Relaxed structures: Fm-3m Pd(100) on Cmc21 Bi2GeO5(100)

4 cells of Pd(100) on 1 of Bi2GeO5(100), with [01-1] along [001]; the film is strained by −0.5% and −2.8% in the plane and +2.6% along its normal. The learned potential PET-MAD placed the film on the substrate, for up to three pairs of terminations. DFT then relaxed up to 6 Å on each side of the interface, with the rest of the substrate held and the rest of the film rigid, and the same atoms of each slab alone.

The interface (Bi12Ge6O30Pd24), relaxed in r2SCAN+rVV10:
72
Lattice="5.356 0 0 0 5.4836 0 0 0 48" pbc="T T F"
O 4.488 0.635 6.808
O 1.809 4.865 6.805
Bi 2.648 1.027 7.699
Bi 5.326 4.469 7.694
O 0.733 0.476 9.187
O 3.412 5.013 9.184
O 3.947 2.351 10.019
O 1.27 3.139 10.016
Ge 0.226 1.696 10.305
Ge 2.904 3.795 10.304
O 0.362 1.156 11.953
O 3.04 4.335 11.95
Bi 2.695 1.226 12.95
Bi 0.017 4.258 12.95
O 4.139 0.052 14.22
O 1.461 2.69 14.25
O 4.139 2.794 14.25
O 1.461 5.431 14.22
Bi 0.017 1.516 15.52
Bi 2.695 3.968 15.52
O 3.13 1.806 16.633
O 0.452 3.678 16.633
O 1.132 0.492 18.153
Ge 2.844 1.027 18.153
Ge 0.166 4.457 18.153
O 3.81 4.992 18.153
O 3.13 1.806 19.673
O 0.452 3.678 19.673
Bi 0.017 1.516 20.786
Bi 2.695 3.968 20.786
O 4.139 0.052 22.085
O 1.461 2.69 22.056
O 4.139 2.794 22.056
O 1.461 5.431 22.085
Bi 2.695 1.226 23.355
Bi 0.017 4.258 23.355
O 0.315 1.189 24.316
O 2.994 4.284 24.319
Ge 0.227 1.677 25.982
Ge 2.905 3.79 25.982
O 3.959 2.349 26.312
O 1.282 3.116 26.311
O 0.818 0.448 27.049
O 3.498 5.016 27.052
Bi 2.542 1.091 28.575
Bi 5.219 4.354 28.583
O 4.626 0.831 29.215
O 1.945 4.616 29.215
Pd 4.711 1.324 31.23
Pd 2.035 4.094 31.227
Pd 2.024 1.37 31.297
Pd 4.703 4.048 31.295
Pd 0.671 2.704 33.28
Pd 3.349 2.714 33.28
Pd 0.682 5.448 33.295
Pd 3.36 5.452 33.295
Pd 2.013 1.339 35.279
Pd 4.691 1.34 35.288
Pd 2.013 4.076 35.288
Pd 4.691 4.076 35.278
Pd 0.673 2.707 37.273
Pd 3.351 2.707 37.273
Pd 0.673 5.449 37.273
Pd 3.351 5.449 37.273
Pd 2.007 1.33 39.258
Pd 4.685 1.33 39.258
Pd 2.007 4.072 39.258
Pd 4.685 4.072 39.258
Pd 0.668 2.702 41.233
Pd 3.346 2.702 41.233
Pd 0.668 5.444 41.233
Pd 3.346 5.444 41.233

The strained slab of Fm-3m Pd(100) alone (Pd24), relaxed in r2SCAN+rVV10:
24
Lattice="5.356 0 0 0 5.4836 0 0 0 23.04" pbc="T T F"
Pd 2.024 1.305 6.572
Pd 4.702 1.314 6.572
Pd 2.033 4.048 6.572
Pd 4.711 4.057 6.572
Pd 0.685 2.679 8.543
Pd 3.363 2.679 8.543
Pd 0.687 5.421 8.543
Pd 3.365 5.422 8.543
Pd 2.021 1.308 10.528
Pd 4.699 1.308 10.528
Pd 2.023 4.049 10.528
Pd 4.702 4.05 10.527
Pd 0.682 2.678 12.507
Pd 3.36 2.678 12.507
Pd 0.682 5.419 12.507
Pd 3.36 5.419 12.507
Pd 2.016 1.301 14.493
Pd 4.694 1.301 14.493
Pd 2.016 4.043 14.493
Pd 4.694 4.043 14.493
Pd 0.677 2.673 16.468
Pd 3.355 2.673 16.468
Pd 0.677 5.415 16.468
Pd 3.355 5.415 16.468
